Relaxed structures: amorphous Ga10Ge10Te58Se22

A learned potential made each cell by melting and quenching, and DFT then relaxed it at 0 K.

A cell of the glass, with its volume free (10 Ga, 10 Ge, 22 Se and 58 Te atoms), relaxed in r2SCAN+rVV10:
100
Lattice="14.9604 0 0 0 14.9604 0 0 0 14.9604" pbc="T T T"
Te 0.583 4.288 0.046
Te 13.032 1.329 0.054
Te 11.186 4.979 0.498
Te 3.542 13.751 0.509
Ga 9.66 13.08 0.689
Ge 1.591 2.016 0.899
Te 13.309 7.48 1.01
Te 2.816 6.5 1.078
Ge 12.944 14.015 1.354
Te 9.051 10.688 1.484
Te 0.453 9.332 1.641
Te 5.552 11.57 1.609
Se 3.737 2.36 1.803
Te 8.319 2.181 2.084
Te 5.152 7.695 2.118
Te 7.046 4.607 2.343
Se 10.874 13.99 2.508
Te 6.552 14.111 2.573
Te 12.689 2.393 2.669
Ge 0.107 1.355 2.797
Te 3.185 11.349 2.978
Se 14.718 13.959 2.975
Te 11.249 5.342 3.279
Te 1.721 5.782 3.623
Ga 2.898 3.459 3.759
Te 9.384 7.393 3.772
Te 14.654 10.424 4.014
Te 12.016 8.984 4.12
Te 3.975 8.892 4.324
Te 4.438 14.377 4.624
Se 1.451 1.694 4.802
Te 6.651 10.102 5.027
Te 4.924 3.908 5.292
Te 9.117 11.845 5.263
Te 9.521 0.863 5.419
Te 6.064 1.406 5.464
Se 12.608 3.01 5.587
Te 8.804 3.588 6.005
Ga 14.89 2.983 6.197
Se 0.541 5.28 6.269
Te 11.188 10.229 6.382
Te 12.679 13.699 6.504
Te 8.98 6.692 6.608
Se 1.548 13.555 6.658
Ga 11.759 1.126 6.787
Ge 6.941 8.401 7.037
Te 8.388 13.872 7.164
Te 2.378 9.549 7.504
Te 4.841 6.975 7.625
Te 0.397 11.505 7.65
Se 3.536 1.577 7.982
Te 12.485 5.684 8.041
Se 14.792 1.912 8.375
Se 4.942 12.972 8.361
Ge 2.923 14.295 8.493
Ga 9.071 3.081 8.571
Te 1.642 5.528 8.68
Te 11.351 12.932 8.794
Se 7.436 1.314 8.975
Se 11.153 1.856 9.085
Ga 1.945 2.964 9.133
Ga 13.042 3.43 9.123
Se 7.292 9.615 9.059
Te 8.496 5.397 9.713
Ga 5.383 8.35 9.826
Te 13.648 8.791 9.848
Ge 10.939 6.23 10.024
Te 10.893 8.839 10.007
Se 5.099 4.058 10.062
Te 3.079 9.683 10.217
Te 13.65 13.113 10.449
Ge 4.274 12.102 10.467
Te 2.12 13.567 10.903
Te 8.455 12.914 11.095
Ge 7.767 0.488 11.221
Se 1.923 2.247 11.458
Se 2.189 6.262 11.525
Te 13.494 3.657 11.725
Ga 4.405 2.567 11.805
Ge 4.494 5.542 11.809
Se 5.85 7.443 12.018
Te 5.364 0.23 12.186
Se 11.821 5.533 12.194
Te 14.271 9.989 12.244
Te 12.181 14.708 12.173
Te 6.103 11.476 12.33
Ga 1.123 4.297 12.449
Te 9.125 2.031 12.773
Te 10.995 12.43 13.325
Se 3.894 10.039 13.464
Se 4.465 4.107 13.697
Te 14.845 7.602 13.668
Te 8.256 9.862 13.945
Te 2.159 11.811 13.92
Se 1.774 0.354 14.208
Ge 7.116 1.559 14.572
Te 7.192 5.6 14.715
Te 9.498 7.18 14.824
Te 13.288 11.858 14.928
Se 7.572 14.011 14.916

A cell of the glass, with its volume free (10 Ga, 10 Ge, 22 Se and 58 Te atoms), relaxed in r2SCAN+rVV10:
100
Lattice="15.0247 0 0 0 15.0247 0 0 0 15.0247" pbc="T T T"
Te 0.78 10.303 0.007
Se 2.408 5.463 0.42
Se 10.244 6.905 1.115
Te 12.36 9.697 1.113
Te 5.497 2.737 1.26
Te 1.876 1.509 1.38
Te 9.035 4.684 1.354
Ge 14.301 1.707 1.569
Se 13.709 4.103 1.626
Te 5.854 8.297 1.588
Te 6.435 0.14 1.929
Te 10.134 1.653 2.033
Te 0.503 12.453 2.128
Ga 0.917 5.211 2.298
Te 10.966 13.967 2.371
Te 4.153 13.667 2.55
Te 3.166 8.078 2.561
Te 8.489 12.316 2.575
Se 14.901 7.304 2.815
Te 13.307 11.024 3.358
Te 5.13 4.16 3.565
Te 6.1 10.712 3.719
Te 13.297 0.641 3.797
Te 2.04 3.42 3.917
Te 7.931 5.028 3.888
Te 7.281 8.048 3.887
Te 7.562 0.96 4.608
Te 11.031 7.174 4.641
Te 0.394 14.059 4.558
Ga 13.693 6.692 4.763
Ge 8.328 13.497 4.889
Te 10.838 9.837 5.009
Te 11.129 3.529 5.098
Te 3.499 8.695 5.175
Ga 4.199 13.643 5.205
Te 13.825 4.186 5.461
Se 2.415 11.972 5.498
Se 3.907 0.755 6.121
Te 6.345 12.228 6.159
Te 10.594 13.477 6.237
Te 4.246 6.274 6.335
Te 1.934 4.772 6.466
Te 14.929 8 6.794
Te 14.049 10.691 6.877
Te 10.908 5.529 7.094
Te 0.761 1.247 7.23
Te 8.674 1.416 7.376
Te 6.837 3.528 7.385
Se 7.464 7.627 7.424
Te 1.32 11.883 7.857
Te 13.083 1.457 7.984
Ga 8.386 5.498 8.016
Te 10.136 11.396 8.013
Ga 4.715 0.371 8.346
Se 10.94 8.124 8.561
Ga 13.303 7.777 8.844
Te 7.147 14.556 8.758
Te 4.227 9.434 9.035
Se 4.005 2.55 9.161
Se 3.452 13.614 9.412
Ge 6.327 7.88 9.483
Te 1.662 1.855 9.838
Se 9.331 5.026 10.241
Se 5.463 5.809 10.164
Te 13.287 5.476 10.281
Ga 4.399 11.769 10.522
Te 10.178 12.675 10.456
Te 13.117 0.847 10.644
Te 12.9 13.103 10.626
Ga 10.873 6.86 10.66
Se 7.968 8.978 10.746
Te 14.084 9.452 10.652
Te 9.472 1.644 11.24
Se 1.865 6.686 11.333
Ge 3.012 8.791 11.36
Ga 7.28 5.071 11.607
Se 2.241 11.082 11.654
Te 6.903 2.471 11.836
Ge 14.591 7.188 11.814
Se 6.134 12.059 12.114
Se 10.947 8.245 12.527
Te 3.56 2.63 12.576
Ge 6.719 9.793 12.624
Se 0.089 3.416 13.003
Te 4.716 8.187 13.193
Te 9.82 14.888 13.281
Te 4.39 0.171 13.445
Te 11.192 3.885 13.409
Te 14.3 11.956 13.361
Te 1.852 13.976 13.584
Se 7.389 6.117 13.706
Ga 9.187 7.63 14.011
Ge 3.072 11.563 14.044
Se 14.039 6.972 14.137
Ge 13.542 4.644 14.271
Te 11.665 11.593 14.332
Ge 1.951 3.373 14.5
Se 8.178 9.868 14.457
Se 13.393 0.573 14.721
Ge 11.229 1.571 14.674

A cell of the glass, with its volume free (10 Ga, 10 Ge, 22 Se and 58 Te atoms), relaxed in r2SCAN+rVV10:
100
Lattice="15.0336 0 0 0 15.0336 0 0 0 15.0336" pbc="T T T"
Te 12.897 10.471 0.273
Ge 6.454 14.308 0.43
Te 3.663 9.684 0.809
Se 2.119 13.654 0.867
Te 1.401 5.494 1.008
Te 11.275 14.215 1.007
Se 7.866 12.509 1.108
Ga 3.297 0.606 1.413
Te 11.978 7.951 1.56
Te 9.471 9.346 1.738
Te 1.104 9.073 1.848
Ga 6.786 1.898 2.212
Ga 10.199 3.055 2.439
Se 5.285 3.77 2.398
Te 12.754 2.353 2.452
Se 5.352 14.864 2.535
Se 1.88 1.823 2.982
Te 6.491 6.597 3.064
Te 3.897 11.643 3.169
Te 14.75 13.313 3.321
Se 8.706 1.59 3.549
Ga 1.325 11.077 3.485
Te 7.528 9.131 3.653
Te 10.546 5.263 3.908
Te 13.685 8.192 3.914
Ga 3.525 3.36 3.971
Te 2.542 5.836 3.967
Te 11.815 11.112 4.276
Te 14.795 5.699 4.541
Ga 1.016 0.229 4.683
Te 8.394 12.65 4.813
Ge 12.624 1.772 4.938
Te 4.549 9.696 5.033
Te 7.966 5.506 5.093
Se 11.449 14.751 5.103
Ge 13.967 11.999 5.511
Se 0.644 10.36 5.714
Se 14.729 1.671 6.042
Se 4.615 2.488 5.98
Te 2.613 13.713 5.964
Te 10.764 9.489 6.221
Te 11.37 3.628 6.336
Te 6.383 13.707 6.34
Ge 5.53 11.3 6.908
Ge 9.139 11.431 6.967
Se 7.942 1.662 7.161
Te 5.546 6.264 7.319
Ga 12.007 14.35 7.38
Te 1.587 7.2 7.57
Se 13.962 12.974 7.64
Ge 4.115 4.114 7.694
Te 1.546 4.456 7.682
Te 3.594 0.417 7.852
Se 7.37 10.118 7.874
Te 13.457 6.251 8.237
Te 7.917 5.426 8.61
Te 11.996 1.635 8.654
Te 3.722 10.916 8.728
Ga 9.461 0.864 8.842
Te 10.04 13.231 8.85
Ge 7.266 2.893 9.055
Te 12.234 10.165 9.141
Te 4.815 2.97 9.917
Te 10.262 8.459 9.981
Te 11.384 5.849 10.094
Te 3.798 13.391 10.054
Se 6.172 14.296 10.19
Te 1.994 7.646 10.266
Te 0.717 11.601 10.415
Se 8.587 2.024 10.79
Te 14.652 3.226 10.823
Te 14.275 7.15 10.822
Te 6.649 7.288 11.154
Te 8.091 10.865 11.645
Te 13.218 11.159 11.592
Te 2.006 4.05 11.899
Se 1.836 0.044 11.996
Te 12.599 14.274 11.999
Ga 6.964 13.171 12.145
Te 5.93 9.425 12.794
Se 8.907 14.355 12.838
Se 11.645 1.546 12.868
Te 6.771 5.226 12.946
Te 1.782 11.113 12.92
Ge 13.542 2.9 13.164
Ge 1.963 1.928 13.419
Te 3.211 7.985 13.462
Te 10.56 10.609 13.554
Ga 2.674 13.48 13.578
Te 15.003 6.537 13.786
Se 5.16 12.984 13.862
Te 12.607 5.122 14.218
Se 3.977 1.954 14.59
Ge 9.632 12.889 14.551
Te 13.456 13.439 14.55
Te 3.84 5.588 14.697
Se 0.021 1.987 14.768
Te 8.684 6.134 14.772
Se 7.384 1.372 14.94
Te 9.809 3.608 14.865

A cell of the glass, with its volume free (10 Ga, 10 Ge, 22 Se and 58 Te atoms), relaxed in r2SCAN+rVV10:
100
Lattice="14.9608 0 0 0 14.9608 0 0 0 14.9608" pbc="T T T"
Te 4.42 0.144 -0.001
Te 12.496 7.916 0.128
Se 13.8 12.069 0.219
Te 3.578 11.197 0.291
Se 10.186 13.404 0.324
Te 1.009 2.239 0.423
Te 6.919 13.908 0.396
Se 9.868 1.834 0.49
Te 3.905 7.035 0.793
Te 9.684 9.349 0.785
Ga 10.183 4.08 1.329
Ge 14.813 7.657 1.367
Te 4.28 3.743 1.465
Te 6.941 9.312 1.468
Ga 12.008 12.738 1.713
Te 0.831 10.023 1.859
Se 12.302 3.962 2.411
Te 4.846 1.255 2.69
Te 7.97 4.725 2.662
Te 1.668 13.322 2.775
Se 12.692 14.64 3.015
Te 0.644 2.499 3.177
Se 10.945 7.65 3.335
Se 11.901 11.031 3.406
Te 8.597 1.444 3.58
Se 14.704 6.706 3.608
Te 2.661 8.855 3.619
Ge 2.444 0.678 3.74
Ga 12.413 5.842 3.793
Te 8.266 13.622 3.81
Te 3.27 4.747 3.862
Ge 8.904 6.685 4.073
Te 7.633 9.026 4.118
Se 4.993 6.572 4.28
Te 4.234 11.581 4.392
Ge 12.92 12.845 4.518
Ge 0.185 9.1 4.85
Te 5.736 13.918 5.078
Te 0.508 12.441 5.209
Te 12.387 2.281 5.919
Te 3.12 0.591 6.208
Te 8.025 1.943 6.242
Te 5.479 3.027 6.166
Se 11.306 13.092 6.296
Te 5.293 9.893 6.437
Te 0.233 2.265 6.478
Te 12.104 5.717 6.49
Te 12.287 8.568 6.492
Te 0.995 5.254 6.617
Te 9.116 5.868 6.554
Te 6.116 5.814 6.727
Ge 12.154 0.088 7.345
Te 1.444 8.191 7.261
Se 14.371 14.571 8.018
Te 13.933 11.985 8.245
Te 4.423 11.749 8.282
Te 8.289 10.236 8.443
Te 7.446 13.575 8.355
Te 14.029 8.622 8.626
Se 10.776 0.693 9.142
Te 0.412 4.219 9.209
Te 6.419 1.025 9.269
Te 7.16 4.522 9.317
Te 3.073 2.944 9.382
Te 2.376 14.292 9.492
Te 1.363 11.742 9.716
Te 3.912 6.078 9.867
Te 10.405 11.224 9.941
Ge 9.598 13.738 9.927
Se 4.536 8.595 10.037
Ge 6.533 11.601 10.074
Te 10.56 7.155 10.726
Te 7.849 6.738 10.767
Se 14.313 1.656 10.861
Te 1.335 6.173 11.012
Ga 1.36 0.597 11.66
Se 10.824 2.985 11.698
Ga 7.009 0.584 11.8
Se 12.802 13.161 11.775
Te 3.19 2.481 12.035
Te 4.883 13.832 12.142
Se 9.077 14.384 12.128
Ge 4.807 8.75 12.413
Ga 11.239 5.299 12.462
Ga 13.12 2.746 12.627
Te 13.478 8.878 12.709
Se 6.882 2.723 12.831
Se 13.593 5.078 12.903
Te 2.665 10.113 12.932
Se 6.742 10.049 13.093
Ga 12.621 11.277 13.203
Te 5.223 6.373 13.423
Se 1.414 13.938 13.369
Ga 9.137 3.01 13.507
Ga 14.036 14.019 13.659
Te 9.933 11.341 13.818
Ge 5.663 12.068 13.931
Se 9.572 5.378 14.251
Te 13.317 1.335 14.904
Te 1.393 6.157 14.871

A cell of the glass, with its volume free (10 Ga, 10 Ge, 22 Se and 58 Te atoms), relaxed in r2SCAN+rVV10:
100
Lattice="15.031 0 0 0 15.031 0 0 0 15.031" pbc="T T T"
Te 14.842 11.61 0.048
Te 2.883 14.161 0.041
Ge 5.14 9.286 0.132
Se 14.277 0.711 0.551
Te 8.965 12.149 0.834
Ge 14.645 5.661 0.889
Ge 11.9 0.571 0.972
Te 6.751 4.183 1.033
Te 10.644 2.795 1.225
Ga 6.057 1.675 1.44
Ga 2.158 7.294 1.545
Te 7.066 8.246 1.547
Te 2.966 9.751 1.467
Te 11.728 9.01 1.553
Ge 2.79 3.641 1.848
Te 13.832 3.578 2.254
Se 7.898 0.441 2.398
Se 14.985 7.311 2.539
Te 13.567 11.129 2.458
Se 3.882 5.861 2.582
Te 7.594 10.622 2.797
Se 4.268 1.829 3.104
Se 11.927 14.543 3.064
Te 7.479 4.523 3.676
Te 0.945 12.69 3.738
Te 0.683 0.584 3.946
Te 11.394 5.857 3.895
Te 9.902 8.172 3.886
Te 4.569 13.342 3.884
Te 0.997 3.664 3.974
Ge 6.828 14.579 4.29
Ga 5.653 3.008 4.719
Ga 10.193 14.595 4.741
Ga 3.514 6.3 4.904
Se 8.439 13.012 5.036
Te 5.155 11.087 5.325
Te 12.556 2.139 5.451
Se 1.59 7.532 5.624
Se 13.077 6.576 5.667
Te 9.686 1.982 5.784
Se 5.523 7.255 5.808
Te 11.927 11.102 5.886
Se 6.646 1.211 6.042
Se 3.843 4.067 6.115
Te 2.124 0.633 6.32
Te 1.244 11.689 6.334
Te 12.315 13.907 6.285
Te 8.982 6.849 6.453
Ga 11.449 6.74 7.414
Ge 5.12 5.669 7.497
Te 13.926 10.23 7.547
Te 2.624 8.625 7.712
Te 4.687 12.527 7.683
Ge 13.108 3.21 7.75
Te 0.583 14.01 7.813
Te 0.096 4.856 8.018
Te 7.592 8.684 8.104
Te 7.224 4.346 8.332
Se 9.084 12.246 8.365
Se 11.147 4.472 8.468
Te 9.334 1.06 8.583
Ga 11.681 14.917 8.741
Te 3.843 1.408 9.215
Se 13.575 1.375 9.175
Te 3.244 6.442 9.219
Te 11.868 8.625 9.227
Ga 9.551 9.983 9.199
Te 6.221 11.325 9.622
Te 1.723 2.903 10.428
Te 5.888 3.036 10.37
Se 11.982 13.246 10.462
Ge 9.681 12.772 10.596
Te 14.515 5.311 10.704
Se 4.267 9.993 10.741
Ga 11.862 4.799 10.794
Te 0.112 11.02 11.033
Te 3.859 14.054 11.008
Te 8.096 14.871 11.098
Se 9.164 10.669 11.549
Te 10.372 6.823 11.557
Te 0.566 8.494 11.801
Te 6.12 7.498 11.861
Te 14.859 14.305 11.872
Te 11.919 2.519 11.977
Te 6.805 4.936 12.657
Te 3.508 11.559 12.712
Ge 2.152 0.06 12.774
Se 2.435 2.414 12.831
Te 8.415 0.951 13.641
Se 4.265 7.714 13.581
Ga 10.124 2.996 13.695
Te 13.58 8.597 13.737
Te 9.273 5.557 13.849
Te 12.868 5.943 14.033
Te 5.96 11.532 14.07
Se 11.392 14.197 14.111
Ge 13.757 13.858 14.214
Te 5.357 0.332 14.346
Te 10.225 10.112 14.549
Se 1.656 5.787 14.719

A cell of the glass, with its volume free (10 Ga, 10 Ge, 22 Se and 58 Te atoms), relaxed in r2SCAN+rVV10:
100
Lattice="14.9478 0 0 0 14.9478 0 0 0 14.9478" pbc="T T T"
Ge 12.272 10.593 0.328
Te 2.836 7.768 0.401
Te 9.601 2.497 0.498
Te 4.182 10.145 0.808
Ge 12.157 8.1 1.212
Te 0.101 10.463 1.393
Se 12.75 0.244 1.568
Te 5.929 0.48 1.729
Te 1.977 2.732 1.66
Te 12.645 4.233 1.718
Se 7.488 10.877 1.708
Te 0.649 13.854 2.013
Ga 10.724 13.953 2.044
Se 10.027 7.951 2.15
Se 11.514 11.628 2.451
Te 6.709 6.888 2.735
Te 7.988 2.899 2.826
Te 14.198 8.303 2.838
Ga 9.493 10.229 2.799
Te 3.265 13.246 2.832
Te 0.019 4.445 3.117
Te 4.121 6.188 3.38
Te 3.766 3.483 3.717
Te 9.878 4.674 3.792
Te 6.757 13.603 3.799
Te 9.617 0.173 4.188
Te 0.451 0.277 4.527
Te 4.583 9.8 4.735
Te 2.39 11.519 4.833
Te 11.598 1.989 4.917
Se 8.694 10.574 4.985
Te 7.91 6.085 5.194
Se 12.793 6.386 5.406
Te 1.543 7.17 5.422
Te 12.979 14.402 5.506
Se 12.952 10.281 5.714
Ge 6.094 0.213 5.91
Se 3.708 0.392 5.863
Se 6.904 2.493 5.87
Ga 10.62 10.561 6.329
Te 3.776 8.23 6.851
Te 13.667 4.542 6.988
Ga 12.768 8.222 6.983
Te 4.041 4.36 7.15
Te 0.631 1.785 7.449
Te 14.458 12.266 7.354
Te 9.819 4.577 7.491
Se 10.374 8.389 7.548
Se 10.336 12.614 7.51
Ge 3.249 1.912 7.655
Ge 0.534 6.285 7.674
Te 6.302 10.369 7.765
Te 8.21 2.206 8.128
Te 6.931 14.296 8.16
Te 4.373 12.088 8.609
Se 14.297 8.001 8.804
Ge 12.254 12.474 8.823
Te 2.188 10.294 9.027
Te 0.724 14.363 9.076
Te 2.501 5.521 9.221
Te 6.853 6.453 9.395
Ga 10.255 9.082 9.831
Ge 9.202 5.448 9.866
Te 4.002 1.168 10.079
Te 8.032 10.465 10.193
Te 5.451 3.594 10.275
Te 12.491 14.584 10.292
Se 12.207 10.534 10.364
Se 9.324 3.242 10.926
Te 0.833 11.775 10.984
Te 9.894 13.803 11.114
Ga 6.691 8.39 11.152
Te 10.668 6.969 11.327
Se 14.81 2.071 11.587
Se 4.431 9.059 11.55
Te 0.593 6.069 12.009
Ge 7.229 2.903 12.144
Ga 11.099 11.829 12.204
Te 13.123 3.721 12.505
Te 14.317 8.455 12.533
Se 7.034 0.599 12.574
Te 11.278 1.597 12.826
Te 3.097 3.719 12.892
Se 6.542 12.132 13.11
Te 5.229 6.043 13.159
Te 2.371 11.652 13.322
Ga 5.502 10.007 13.482
Se 13.036 12.433 13.643
Te 0.49 0.667 13.671
Te 7.323 8.007 13.711
Se 10.105 10.212 13.719
Ge 1.201 9.426 14.141
Ge 12.953 14.921 14.171
Te 7.147 4.343 14.306
Te 3.85 1.562 14.438
Ga 8.292 11.672 14.614
Te 1.232 4.824 14.726
Ga 7.882 0.573 14.841
Se 12.576 6.108 14.869
Se 9.55 13.763 14.875
